Relaxed surfaces of W7P2O26 (P321)

Miller indices refer to the conventional cell with roughly a = 7.2 Å, c = 11.5 Å. A slab's termination, or an adsorbate's site, needn't be the most stable one. Unless it was free, the lattice is the bulk crystal's, which may come from another functional.

A (0001) slab (26 O, 2 P and 7 W atoms), relaxed in r2SCAN+U:
35
Lattice="7.2494 0 0 -3.6247 6.2781 0 0 0 28.4531" pbc="T T F"
O 0 4.185 7.363
P 0 4.185 8.804
O 0.034 2.758 9.505
O -1.253 4.87 9.505
O 1.219 4.929 9.505
O 1.361 0.737 10.915
O 5.93 0.81 10.915
O 3.582 4.731 10.915
W 0.256 2.097 11.292
W -1.937 5.008 11.292
W 1.68 5.452 11.292
O -1.331 3.366 11.674
O 1.375 3.442 11.674
O -0.044 5.748 11.674
O 0.037 1.524 13.088
O -2.324 5.484 13.088
O 2.287 5.549 13.088
W 0 0 14.227
O 5.911 0.729 15.365
O 1.301 0.794 15.365
O 3.662 4.755 15.365
O 3.581 0.53 16.779
O 5 2.836 16.779
O 2.293 2.912 16.779
W 5.305 0.827 17.161
W 1.688 1.271 17.161
W 3.881 4.181 17.161
O -0.042 1.548 17.538
O -2.263 5.541 17.538
O 2.306 5.468 17.538
O 4.844 1.349 18.948
O 2.371 1.408 18.948
O 3.659 3.52 18.948
P 3.625 2.093 19.649
O 3.625 2.093 21.091
